Relaxed structures from a DFT study of trifluoroacetylacetone (enol) adsorbed on fluorinated monoclinic HfO2(-111), with 18.3 F per nm²

They can include metastable forms and reference structures, such as a clean host or a free molecule. Learned potentials proposed many of the starting structures, and made any amorphous part.

A slab (C5F51H5Hf36O50), relaxed in r2SCAN+rVV10 with the first 48 atoms held:
147
Lattice="11.8704 0 0 -4.9449 11.0328 0 0 0 32" pbc="T T F"
F 9.338 1.95 5.002
F 3.736 5.632 5
F -1.868 9.308 5
F 0.893 5.012 5.549
F 6.496 1.331 5.55
F 7.156 8.689 5.55
F 2.478 2.905 5.79
F 8.741 6.584 5.793
F 3.136 10.257 5.793
F -0.059 2.375 5.91
F 6.208 6.051 5.912
F 0.603 9.726 5.913
F 7.902 3.656 6.112
F 2.297 7.333 6.113
F -3.308 11.009 6.113
F 10.588 0.273 6.436
F 4.982 3.952 6.436
F -0.624 7.63 6.437
O 4.238 0.622 6.831
Hf 9.644 2.478 6.787
O -1.368 4.301 6.831
Hf 4.039 6.155 6.787
O 4.898 7.978 6.832
Hf -1.566 9.832 6.787
Hf 6.326 0.195 7.047
Hf 0.721 3.875 7.045
Hf 6.986 7.552 7.046
Hf 3.796 2.488 7.232
Hf -1.809 6.166 7.234
Hf 4.457 9.844 7.234
F 8.348 0.873 7.5
F 2.743 4.551 7.499
F -2.862 8.229 7.502
Hf 0.484 0.349 7.714
Hf 6.749 4.027 7.713
Hf 1.143 7.705 7.713
F 1.806 2.053 7.871
O 5.873 2.157 7.941
F 8.072 5.729 7.873
O 0.267 5.835 7.941
F 2.467 9.407 7.875
O 6.533 9.512 7.942
O -0.677 2.062 8.205
O 5.588 5.74 8.205
O -0.017 9.419 8.206
O 8.494 3.226 8.455
O 2.889 6.904 8.455
O -2.716 10.583 8.455
O 3.797 2.929 9.192
O -1.792 6.594 9.168
O 4.48 10.294 9.168
O 6.588 0.226 9.484
O 1 3.817 9.487
O 7.295 7.566 9.493
O 0.228 0.261 9.822
O 6.482 3.939 9.814
O 0.863 7.624 9.805
Hf 5.482 1.997 10.112
Hf -0.074 5.635 10.081
Hf 6.138 9.329 10.107
O 4.878 7.763 10.181
O 4.197 0.43 10.288
Hf -0.278 2.31 10.305
O -1.386 4.082 10.253
Hf 5.989 6.001 10.287
Hf 0.38 9.672 10.272
Hf 8.538 3.47 10.487
Hf 2.925 7.134 10.517
Hf -2.678 10.827 10.498
O 9.65 1.683 10.561
O 4.075 5.359 10.595
O -1.582 9.037 10.552
Hf 8.354 0.13 10.717
Hf -2.834 7.458 10.712
Hf 2.743 3.824 10.79
O 2.41 9.228 10.948
O 8.053 5.522 11
O 1.762 1.831 11.101
O 1.67 5.578 11.176
O 7.248 1.929 11.331
O -3.986 9.257 11.363
O -1.13 6.474 11.647
O 4.406 2.86 11.695
O 5.061 10.174 11.655
O 6.11 6.389 12.338
O 0.414 9.913 12.324
O -0.238 2.652 12.402
O 3.463 7.582 12.536
O 8.916 3.677 12.565
O -2.35 10.934 12.615
F 6.408 3.836 12.918
O -3.159 7.339 12.89
O 3.029 11.02 12.862
F 0.033 0.116 12.96
O 2.355 3.58 13.046
F 0.871 7.462 12.983
Hf 2.184 9.098 13.045
Hf 7.803 5.46 13.089
Hf 1.477 1.688 13.178
F 5.608 1.239 13.292
F 6.202 8.771 13.538
Hf -1.043 7.087 13.576
Hf -3.586 9.355 13.566
Hf 7.559 2.006 13.693
Hf 4.464 3.31 13.664
F 0.185 4.984 13.709
Hf 5.001 10.697 13.653
Hf -1.389 3.392 13.938
O 4.094 5.232 13.892
Hf 4.879 7.052 13.926
O 9.631 1.61 13.954
O -1.593 8.938 14.008
Hf -0.627 10.686 13.973
F -2.17 5.448 14.122
F 3.393 1.6 14.195
F 3.829 9.181 14.431
Hf 2.066 5.059 14.644
F 6.732 5.992 14.688
F 1.09 9.615 14.681
F 1.589 0.032 14.763
F 0.472 2.537 14.774
F 8.212 3.634 14.796
F 2.532 6.956 14.869
F 5.865 2.842 15.014
F 7.507 0.882 15.24
F -0.219 6.862 15.313
F 8.04 8.444 15.288
F 5.92 10.615 15.337
F 3.236 3.616 15.459
F 4.978 7.358 15.805
F -0.649 10.964 15.85
O -1.415 3.864 15.963
H 8.584 7.172 16.323
F 1.284 4.879 16.355
O 9.031 6.302 16.471
C -1.126 3.959 17.184
H -0.826 1.866 17.395
C -2.076 6.247 17.532
F -1.587 8.526 17.638
H 0.586 2.876 17.697
C -0.495 2.795 17.858
C -1.346 5.164 17.917
C -2.076 7.52 18.371
F -3.335 7.838 18.715
H -0.683 2.788 18.93
H -0.863 5.232 18.881
F -1.351 7.407 19.483

A slab (C5F51H5Hf36O50), relaxed in r2SCAN+rVV10 with the first 48 atoms held:
147
Lattice="11.8704 0 0 -4.9449 11.0328 0 0 0 32" pbc="T T F"
F 9.338 1.95 5.002
F 3.736 5.632 5
F -1.868 9.308 5
F 0.893 5.012 5.549
F 6.496 1.331 5.55
F 7.156 8.689 5.55
F 2.478 2.905 5.79
F 8.741 6.584 5.793
F 3.136 10.257 5.793
F -0.059 2.375 5.91
F 6.208 6.051 5.912
F 0.603 9.726 5.913
F 7.902 3.656 6.112
F 2.297 7.333 6.113
F -3.308 11.009 6.113
F 10.588 0.273 6.436
F 4.982 3.952 6.436
F -0.624 7.63 6.437
O 4.238 0.622 6.831
Hf 9.644 2.478 6.787
O -1.368 4.301 6.831
Hf 4.039 6.155 6.787
O 4.898 7.978 6.832
Hf -1.566 9.832 6.787
Hf 6.326 0.195 7.047
Hf 0.721 3.875 7.045
Hf 6.986 7.552 7.046
Hf 3.796 2.488 7.232
Hf -1.809 6.166 7.234
Hf 4.457 9.844 7.234
F 8.348 0.873 7.5
F 2.743 4.551 7.499
F -2.862 8.229 7.502
Hf 0.484 0.349 7.714
Hf 6.749 4.027 7.713
Hf 1.143 7.705 7.713
F 1.806 2.053 7.871
O 5.873 2.157 7.941
F 8.072 5.729 7.873
O 0.267 5.835 7.941
F 2.467 9.407 7.875
O 6.533 9.512 7.942
O -0.677 2.062 8.205
O 5.588 5.74 8.205
O -0.017 9.419 8.206
O 8.494 3.226 8.455
O 2.889 6.904 8.455
O -2.716 10.583 8.455
O 3.805 2.904 9.2
O -1.79 6.575 9.175
O 4.476 10.284 9.161
O 6.595 0.22 9.501
O 1.022 3.879 9.534
O 7.26 7.562 9.475
O 0.215 0.259 9.82
O 6.474 3.936 9.82
O 0.875 7.591 9.815
Hf 5.489 1.995 10.145
Hf -0.103 5.653 10.124
Hf 6.145 9.333 10.098
O 4.851 7.774 10.227
O 4.213 0.417 10.306
Hf -0.273 2.326 10.32
O -1.395 4.106 10.267
Hf 5.974 6.002 10.285
Hf 0.369 9.668 10.265
O 9.648 1.699 10.543
Hf 8.536 3.482 10.51
O 4.028 5.354 10.549
Hf 2.932 7.135 10.489
O -1.591 9.039 10.483
Hf -2.684 10.821 10.494
Hf 8.368 0.141 10.705
Hf -2.839 7.477 10.71
Hf 2.78 3.764 10.797
O 2.419 9.197 10.949
O 1.781 1.821 11.042
O 8.017 5.545 10.976
O 7.266 1.936 11.349
O -3.984 9.248 11.329
O 1.65 5.568 11.4
O 5.059 10.178 11.635
O 4.435 2.843 11.735
O -1.129 6.58 11.663
O 6.03 6.384 12.33
O 0.356 9.79 12.321
O -0.199 2.66 12.353
O 8.874 3.775 12.605
O 3.265 7.387 12.599
O -2.361 10.934 12.584
O 2.991 10.967 12.803
O -3.222 7.323 12.854
F 0.058 0.067 12.957
O 2.377 3.566 12.991
F 6.405 3.804 12.991
Hf 2.139 9.114 13.022
Hf 1.456 1.693 13.134
Hf 7.736 5.482 13.057
F 5.599 1.145 13.292
F 0.847 7.361 13.279
F 6.146 8.712 13.425
F -0.135 5.031 13.451
Hf 2.058 5.568 13.618
Hf -3.641 9.335 13.588
Hf 4.999 10.683 13.63
O 9.664 1.573 13.71
Hf 7.593 1.934 13.689
Hf -1.218 7 13.688
Hf 4.493 3.278 13.795
O 4.102 5.194 13.753
Hf 4.873 7.054 14.019
O -1.636 8.907 13.999
Hf -0.695 10.654 13.967
Hf -1.399 3.386 14.054
F 3.349 1.595 14.167
F 3.833 9.126 14.345
F -2.447 5.502 14.39
F 0.325 2.228 14.707
F 6.588 5.871 14.685
F 1.073 9.636 14.664
F -3.25 10.966 14.784
F 8.431 3.332 14.938
F 6.044 2.678 15
F 2.892 6.94 14.96
F 7.734 0.683 15.159
F 7.963 8.343 15.197
F 1.548 4.776 15.264
F 5.995 10.53 15.259
F -0.4 6.832 15.404
O 3.808 3.475 15.799
F 5.288 7.675 15.806
F -0.635 11.029 15.831
F -1.111 3.822 15.876
H 2.403 1.383 16.463
H 1.249 2.672 16.853
C 3.243 3.302 16.909
H 5.428 6.422 16.921
O 5.141 5.481 16.975
C 2.225 2.24 17.104
C 3.499 4.169 18.016
C 4.34 5.232 17.978
H 2.189 1.925 18.145
F 4.516 7.45 18.711
H 2.929 4.011 18.919
C 4.452 6.187 19.159
F 5.581 5.939 19.84
F 3.425 6.083 19.998

A slab (C5F51H5Hf36O50), relaxed in r2SCAN+rVV10 with the first 48 atoms held:
147
Lattice="11.8704 0 0 -4.9449 11.0328 0 0 0 32" pbc="T T F"
F 9.338 1.95 5.002
F 3.736 5.632 5
F -1.868 9.308 5
F 0.893 5.012 5.549
F 6.496 1.331 5.55
F 7.156 8.689 5.55
F 2.478 2.905 5.79
F 8.741 6.584 5.793
F 3.136 10.257 5.793
F -0.059 2.375 5.91
F 6.208 6.051 5.912
F 0.603 9.726 5.913
F 7.902 3.656 6.112
F 2.297 7.333 6.113
F -3.308 11.009 6.113
F 10.588 0.273 6.436
F 4.982 3.952 6.436
F -0.624 7.63 6.437
O 4.238 0.622 6.831
Hf 9.644 2.478 6.787
O -1.368 4.301 6.831
Hf 4.039 6.155 6.787
O 4.898 7.978 6.832
Hf -1.566 9.832 6.787
Hf 6.326 0.195 7.047
Hf 0.721 3.875 7.045
Hf 6.986 7.552 7.046
Hf 3.796 2.488 7.232
Hf -1.809 6.166 7.234
Hf 4.457 9.844 7.234
F 8.348 0.873 7.5
F 2.743 4.551 7.499
F -2.862 8.229 7.502
Hf 0.484 0.349 7.714
Hf 6.749 4.027 7.713
Hf 1.143 7.705 7.713
F 1.806 2.053 7.871
O 5.873 2.157 7.941
F 8.072 5.729 7.873
O 0.267 5.835 7.941
F 2.467 9.407 7.875
O 6.533 9.512 7.942
O -0.677 2.062 8.205
O 5.588 5.74 8.205
O -0.017 9.419 8.206
O 8.494 3.226 8.455
O 2.889 6.904 8.455
O -2.716 10.583 8.455
O 3.814 2.907 9.172
O -1.791 6.596 9.165
O 4.472 10.267 9.191
O 6.617 0.212 9.516
O 0.999 3.88 9.476
O 7.256 7.567 9.492
O 0.209 0.251 9.822
O 6.481 3.921 9.817
O 0.873 7.61 9.816
Hf 5.493 1.979 10.112
Hf -0.096 5.649 10.085
Hf 6.147 9.342 10.139
O -1.403 4.102 10.245
O 4.204 0.424 10.261
Hf -0.289 2.318 10.289
Hf 5.972 5.991 10.285
O 4.87 7.772 10.289
Hf 0.38 9.681 10.303
O 9.63 1.688 10.537
Hf 8.537 3.476 10.492
O 4.022 5.361 10.505
Hf 2.921 7.139 10.507
O -1.567 9.042 10.543
Hf -2.677 10.822 10.509
Hf 2.76 3.806 10.723
Hf -2.858 7.485 10.702
Hf 8.384 0.107 10.763
O 1.767 1.851 10.972
O 8.021 5.529 10.975
O 2.433 9.196 10.996
O 1.631 5.575 11.331
O -3.952 9.263 11.346
O 7.252 1.903 11.38
O -1.179 6.519 11.627
O 4.453 2.88 11.658
O 5.085 10.2 11.718
O -0.245 2.629 12.325
O 5.975 6.171 12.344
O 0.443 10.005 12.341
O 2.612 0.04 12.617
O 8.864 3.721 12.596
O 3.262 7.332 12.592
O -3.235 7.278 12.827
O 2.361 3.636 12.856
F 0.791 7.437 12.917
O 3.037 10.953 12.934
F 0.146 0.092 12.951
Hf 1.477 1.78 13.045
Hf 7.731 5.444 13.071
Hf 2.152 9.095 13.073
F 6.417 3.696 13.164
F -0.116 4.923 13.325
F 6.221 8.515 13.314
F 5.488 1.332 13.434
Hf 7.624 1.916 13.585
Hf -1.184 6.96 13.566
Hf 4.378 3.31 13.666
Hf 1.918 5.631 13.717
Hf -3.612 9.255 13.703
O 9.665 1.523 13.764
O -1.517 8.855 13.826
Hf 5.163 10.649 13.765
Hf -1.408 3.351 14.027
O 3.967 5.208 13.97
Hf 4.857 6.995 14.026
Hf -0.727 10.702 14.047
F 3.963 9.044 14.251
F 3.171 1.796 14.375
F -2.358 5.461 14.366
F 0.319 2.117 14.668
F 6.627 5.892 14.693
F 1.023 9.524 14.681
F 8.358 3.327 14.9
F 2.631 7.133 14.894
F 0.118 6.584 15.023
F 6.722 10.07 14.971
F -2.755 10.648 14.958
F 7.212 1.008 15.233
F 1.731 4.477 15.22
F -3.601 8.042 15.194
F 5.303 3.12 15.333
F 4.554 0.16 15.842
F 5.126 7.511 15.837
F -1.115 3.731 15.857
O 4.549 10.92 15.858
H 2.391 10.738 16.382
H -0.242 1.14 16.628
C 5.003 10.908 17.04
O 2.094 10.108 17.075
C 11.301 0.408 17.36
H 7.071 10.612 17.355
C 2.958 9.931 18.029
C 4.251 10.35 18.11
H 11.307 0.846 18.358
F 1.869 7.978 18.726
H 4.76 10.206 19.051
C 2.315 9.155 19.173
F 1.276 9.836 19.671
F 3.179 8.928 20.168

A slab (C5F51H5Hf36O50), relaxed in r2SCAN+rVV10 with the first 48 atoms held:
147
Lattice="11.8704 0 0 -4.9449 11.0328 0 0 0 32" pbc="T T F"
F 9.338 1.95 5.002
F 3.736 5.632 5
F -1.868 9.308 5
F 0.893 5.012 5.549
F 6.496 1.331 5.55
F 7.156 8.689 5.55
F 2.478 2.905 5.79
F 8.741 6.584 5.793
F 3.136 10.257 5.793
F -0.059 2.375 5.91
F 6.208 6.051 5.912
F 0.603 9.726 5.913
F 7.902 3.656 6.112
F 2.297 7.333 6.113
F -3.308 11.009 6.113
F 10.588 0.273 6.436
F 4.982 3.952 6.436
F -0.624 7.63 6.437
O 4.238 0.622 6.831
Hf 9.644 2.478 6.787
O -1.368 4.301 6.831
Hf 4.039 6.155 6.787
O 4.898 7.978 6.832
Hf -1.566 9.832 6.787
Hf 6.326 0.195 7.047
Hf 0.721 3.875 7.045
Hf 6.986 7.552 7.046
Hf 3.796 2.488 7.232
Hf -1.809 6.166 7.234
Hf 4.457 9.844 7.234
F 8.348 0.873 7.5
F 2.743 4.551 7.499
F -2.862 8.229 7.502
Hf 0.484 0.349 7.714
Hf 6.749 4.027 7.713
Hf 1.143 7.705 7.713
F 1.806 2.053 7.871
O 5.873 2.157 7.941
F 8.072 5.729 7.873
O 0.267 5.835 7.941
F 2.467 9.407 7.875
O 6.533 9.512 7.942
O -0.677 2.062 8.205
O 5.588 5.74 8.205
O -0.017 9.419 8.206
O 8.494 3.226 8.455
O 2.889 6.904 8.455
O -2.716 10.583 8.455
O 3.808 2.912 9.193
O -1.79 6.582 9.175
O 4.472 10.277 9.162
O 6.593 0.21 9.49
O 1.014 3.885 9.523
O 7.261 7.552 9.471
O 0.213 0.259 9.816
O 6.475 3.934 9.82
O 0.878 7.601 9.816
Hf 5.487 1.992 10.139
Hf -0.11 5.657 10.118
Hf 6.164 9.324 10.08
O 4.862 7.776 10.246
O 4.211 0.418 10.295
Hf -0.278 2.328 10.311
O -1.399 4.103 10.267
Hf 5.978 5.994 10.288
Hf 0.368 9.669 10.275
Hf 8.533 3.471 10.513
O 4.026 5.363 10.545
Hf 2.931 7.148 10.491
O -1.581 9.037 10.498
Hf -2.688 10.816 10.5
O 9.648 1.69 10.551
Hf 8.35 0.139 10.701
Hf -2.843 7.482 10.721
Hf 2.777 3.782 10.776
O 1.777 1.837 11.014
O 8.032 5.531 10.979
O 2.418 9.205 10.983
O 7.26 1.917 11.334
O -3.981 9.244 11.317
O 1.646 5.583 11.38
O 5.074 10.198 11.616
O 4.434 2.852 11.724
O -1.144 6.567 11.662
O 6.016 6.299 12.332
O 0.38 9.852 12.338
O -0.209 2.663 12.355
O 8.882 3.724 12.627
O 3.275 7.387 12.597
O -2.355 10.952 12.565
O 3.029 10.974 12.83
F 0.115 0.098 12.875
O -3.239 7.319 12.856
O 2.383 3.605 12.956
F 6.42 3.775 12.954
Hf 1.48 1.728 13.091
Hf 7.748 5.461 13.057
Hf 2.145 9.121 13.072
F 0.822 7.385 13.191
F 5.613 1.183 13.343
F 6.154 8.616 13.292
F -0.116 5.029 13.451
Hf 2.035 5.597 13.608
Hf 5.078 10.657 13.553
Hf 7.612 1.925 13.733
Hf -1.227 7.001 13.677
Hf -3.695 9.325 13.688
O 9.703 1.517 13.84
Hf 4.516 3.288 13.777
O 4.078 5.192 13.885
Hf 4.879 7.041 14.015
O -1.645 8.902 13.992
Hf -0.732 10.66 13.958
F 3.355 1.624 14.095
Hf -1.371 3.365 14.074
F 3.903 9.167 14.349
F -2.426 5.484 14.383
F 0.384 2.204 14.708
F 6.599 5.817 14.684
F 1.031 9.609 14.687
F -3.056 10.903 14.816
F 2.784 7.058 14.904
F 6.066 2.796 15.014
F 8.476 3.316 14.975
F 6.378 10.275 15
F 7.613 0.717 15.219
F 8.011 8.196 15.212
F 1.593 4.793 15.265
F -0.336 6.84 15.36
F 4.374 0.17 15.806
O 3.707 3.217 15.826
F 5.24 7.581 15.796
F -1.046 3.841 15.874
H 3.008 1.245 16.583
H 5.259 5.115 16.627
C 3.556 3.857 16.905
H 3.712 5.955 16.852
O 2.201 1.176 17.132
C 4.317 5.1 17.171
C 1.964 2.231 17.86
C 2.606 3.43 17.873
F -0.268 1.575 18.127
H 4.504 5.227 18.237
H 2.34 4.129 18.652
C 0.812 1.946 18.817
F 0.5 3.017 19.551
F 1.138 0.95 19.652

A slab (C5F51H5Hf36O50), relaxed in r2SCAN+rVV10 with the first 48 atoms held:
147
Lattice="11.8704 0 0 -4.9449 11.0328 0 0 0 32" pbc="T T F"
F 9.338 1.95 5.002
F 3.736 5.632 5
F -1.868 9.308 5
F 0.893 5.012 5.549
F 6.496 1.331 5.55
F 7.156 8.689 5.55
F 2.478 2.905 5.79
F 8.741 6.584 5.793
F 3.136 10.257 5.793
F -0.059 2.375 5.91
F 6.208 6.051 5.912
F 0.603 9.726 5.913
F 7.902 3.656 6.112
F 2.297 7.333 6.113
F -3.308 11.009 6.113
F 10.588 0.273 6.436
F 4.982 3.952 6.436
F -0.624 7.63 6.437
O 4.238 0.622 6.831
Hf 9.644 2.478 6.787
O -1.368 4.301 6.831
Hf 4.039 6.155 6.787
O 4.898 7.978 6.832
Hf -1.566 9.832 6.787
Hf 6.326 0.195 7.047
Hf 0.721 3.875 7.045
Hf 6.986 7.552 7.046
Hf 3.796 2.488 7.232
Hf -1.809 6.166 7.234
Hf 4.457 9.844 7.234
F 8.348 0.873 7.5
F 2.743 4.551 7.499
F -2.862 8.229 7.502
Hf 0.484 0.349 7.714
Hf 6.749 4.027 7.713
Hf 1.143 7.705 7.713
F 1.806 2.053 7.871
O 5.873 2.157 7.941
F 8.072 5.729 7.873
O 0.267 5.835 7.941
F 2.467 9.407 7.875
O 6.533 9.512 7.942
O -0.677 2.062 8.205
O 5.588 5.74 8.205
O -0.017 9.419 8.206
O 8.494 3.226 8.455
O 2.889 6.904 8.455
O -2.716 10.583 8.455
O 3.811 2.911 9.179
O -1.793 6.589 9.17
O 4.472 10.273 9.17
O 6.598 0.206 9.482
O 1.003 3.879 9.488
O 7.259 7.556 9.473
O 0.212 0.254 9.816
O 6.475 3.928 9.816
O 0.872 7.603 9.816
Hf 5.502 1.975 10.098
Hf -0.101 5.649 10.091
Hf 6.162 9.326 10.086
O 4.211 0.421 10.284
Hf -0.289 2.313 10.299
O -1.394 4.097 10.264
Hf 5.972 5.989 10.293
O 4.868 7.774 10.258
Hf 0.368 9.667 10.297
O 9.636 1.685 10.54
Hf 8.531 3.47 10.513
O 4.026 5.36 10.537
Hf 2.925 7.148 10.51
O -1.581 9.039 10.526
Hf -2.683 10.822 10.511
Hf 8.344 0.131 10.715
Hf 2.744 3.804 10.733
Hf -2.867 7.488 10.709
O 1.768 1.847 10.995
O 8.025 5.531 10.981
O 2.419 9.207 10.983
O 7.249 1.905 11.333
O 1.642 5.576 11.345
O -3.972 9.256 11.325
O -1.173 6.547 11.632
O 5.088 10.212 11.635
O 4.432 2.864 11.668
O 6.004 6.248 12.348
O -0.249 2.571 12.351
O 0.391 9.891 12.351
O 2.623 0.006 12.606
O 8.921 3.736 12.605
O 3.318 7.411 12.598
O -3.238 7.308 12.848
F 0.156 0.057 12.929
O 2.372 3.612 12.884
F 6.435 3.75 12.918
F 0.835 7.398 12.946
O 3.028 10.971 12.851
Hf 1.49 1.747 13.086
Hf 7.76 5.444 13.073
Hf 2.15 9.112 13.084
F 5.519 1.195 13.307
F -0.124 4.918 13.314
F 6.159 8.579 13.314
Hf 4.465 3.28 13.612
Hf -1.168 6.971 13.575
Hf 5.099 10.635 13.573
Hf 1.916 5.579 13.742
Hf -3.685 9.274 13.743
Hf 7.538 1.899 13.761
O 9.63 1.478 13.939
Hf -1.401 3.307 14.038
O 4.008 5.155 13.956
Hf 4.854 6.984 14.021
O -1.605 8.837 13.978
Hf -0.746 10.656 14.035
F 3.284 1.762 14.317
F -2.371 5.522 14.383
F 3.91 9.175 14.379
F 0.343 2.122 14.693
F 6.606 5.799 14.684
F 1.005 9.487 14.691
F 8.367 3.377 14.915
F 2.709 7.062 14.897
F -2.909 10.753 14.911
F 5.903 2.824 14.966
F 0.124 6.59 15.035
F 6.431 10.227 15.011
F 7.421 0.731 15.247
F 1.65 4.479 15.242
F 8.018 8.12 15.243
F 4.512 0.141 15.822
F -1.067 3.853 15.814
F 5.19 7.511 15.81
F 3.748 3.307 16.276
H 8.538 6.465 17.039
F 3.772 5.316 17.112
C 4.087 4.051 17.389
H 6.12 5.898 17.378
H -2.047 5.289 17.496
C 6.444 4.897 17.616
C 5.558 3.869 17.682
C 8.846 5.694 17.747
C 7.84 4.591 17.824
O 5.871 2.631 17.956
H 6.899 2.672 18.075
O 8.2 3.424 18.077
F 3.311 3.617 18.371
H 8.91 6.17 18.731

A slab (F48Hf36O48), relaxed in r2SCAN+rVV10 with the first 48 atoms held:
132
Lattice="11.8704 0 0 -4.9449 11.0328 0 0 0 28" pbc="T T F"
F 9.338 1.95 5.002
F 3.736 5.632 5
F -1.868 9.308 5
F 6.496 1.331 5.55
F 0.893 5.012 5.549
F 7.156 8.689 5.55
F 2.478 2.905 5.79
F 8.741 6.584 5.793
F 3.136 10.257 5.793
F -0.059 2.375 5.91
F 6.208 6.051 5.912
F 0.603 9.726 5.913
F 7.902 3.656 6.112
F 2.297 7.333 6.113
F -3.308 11.009 6.113
F 10.588 0.273 6.436
F 4.982 3.952 6.436
F -0.624 7.63 6.437
O 4.238 0.622 6.831
Hf 9.644 2.478 6.787
O -1.368 4.301 6.831
Hf 4.039 6.155 6.787
O 4.898 7.978 6.832
Hf -1.566 9.832 6.787
Hf 6.326 0.195 7.047
Hf 0.721 3.875 7.045
Hf 6.986 7.552 7.046
Hf 3.796 2.488 7.232
Hf -1.809 6.166 7.234
Hf 4.457 9.844 7.234
F 8.348 0.873 7.5
F 2.743 4.551 7.499
F -2.862 8.229 7.502
Hf 0.484 0.349 7.714
Hf 6.749 4.027 7.713
Hf 1.143 7.705 7.713
F 1.806 2.053 7.871
O 5.873 2.157 7.941
F 8.072 5.729 7.873
O 0.267 5.835 7.941
F 2.467 9.407 7.875
O 6.533 9.512 7.942
O -0.677 2.062 8.205
O 5.588 5.74 8.205
O -0.017 9.419 8.206
O 8.494 3.226 8.455
O 2.889 6.904 8.455
O -2.716 10.583 8.455
O 3.796 2.925 9.205
O -1.784 6.601 9.168
O 4.481 10.3 9.162
O 6.591 0.234 9.491
O 1.005 3.819 9.492
O 7.293 7.568 9.479
O 0.232 0.266 9.818
O 6.48 3.935 9.813
O 0.859 7.618 9.808
Hf 5.483 2.002 10.129
Hf -0.075 5.635 10.094
Hf 6.142 9.326 10.096
O -1.393 4.085 10.241
O 4.877 7.763 10.179
O 4.199 0.435 10.29
Hf -0.273 2.309 10.282
Hf 5.984 6.003 10.274
Hf 0.385 9.675 10.272
Hf 8.534 3.471 10.48
Hf 2.922 7.129 10.519
Hf -2.677 10.83 10.506
O 9.65 1.693 10.555
O 4.072 5.354 10.585
O -1.573 9.04 10.554
Hf 8.354 0.133 10.72
Hf -2.827 7.468 10.702
Hf 2.749 3.82 10.813
O 2.409 9.222 10.941
O 8.044 5.535 10.97
O 1.762 1.831 11.121
O 1.669 5.569 11.191
O 7.263 1.937 11.343
O -3.98 9.254 11.344
O 5.056 10.164 11.633
O 4.422 2.874 11.735
O -1.152 6.444 11.674
O 6.099 6.383 12.327
O 0.417 9.931 12.317
O -0.235 2.69 12.354
O 3.445 7.565 12.536
O 8.912 3.757 12.589
O -2.342 10.953 12.617
F 0.038 0.113 12.923
O -3.155 7.344 12.884
O 3.011 10.994 12.857
F 6.474 3.817 12.982
F 0.836 7.463 12.984
Hf 2.166 9.081 13.043
O 2.333 3.565 13.095
Hf 7.799 5.53 13.055
Hf 1.471 1.677 13.202
F 5.638 1.24 13.347
F 6.181 8.739 13.477
Hf -1.067 7.062 13.622
Hf -3.6 9.364 13.586
Hf 5 10.639 13.627
O 9.688 1.562 13.746
Hf 7.613 1.952 13.746
Hf 4.517 3.298 13.718
F 0.134 4.965 13.702
Hf -1.392 3.377 13.83
O 4.109 5.207 13.861
Hf 4.861 7.033 13.935
O -1.594 8.932 14.002
Hf -0.629 10.678 13.971
F 3.399 1.611 14.202
F -2.211 5.44 14.328
F 3.813 9.145 14.43
Hf 2.05 5.024 14.656
F 6.731 5.92 14.68
F 1.081 9.598 14.677
F 1.584 0.078 14.753
F 0.298 2.493 14.778
F 2.544 6.911 14.884
F 5.999 2.849 15.043
F 8.614 3.333 14.999
F 7.631 0.783 15.246
F 7.991 8.463 15.232
F -0.17 6.856 15.31
F 5.963 10.592 15.277
F 3.288 3.643 15.493
F 4.982 7.329 15.802
F -0.612 11.005 15.834
F 1.097 4.678 16.235

The free adsorbate (C5F3H5O2), relaxed in r2SCAN+rVV10:
15
C5F3H5O2
C 1.062 -2.491 0.073
C 0.226 -1.415 -0.578
O -0.348 -1.595 -1.634
C 0.163 -0.143 0.165
C -0.519 0.944 -0.227
O -1.238 1.024 -1.351
C -0.535 2.206 0.604
F -1.803 2.518 0.952
F 0.188 2.124 1.717
F -0.074 3.249 -0.12
H 1.061 -3.384 -0.546
H 2.087 -2.139 0.214
H 0.67 -2.726 1.065
H 0.703 -0.067 1.098
H -1.641 1.896 -1.433
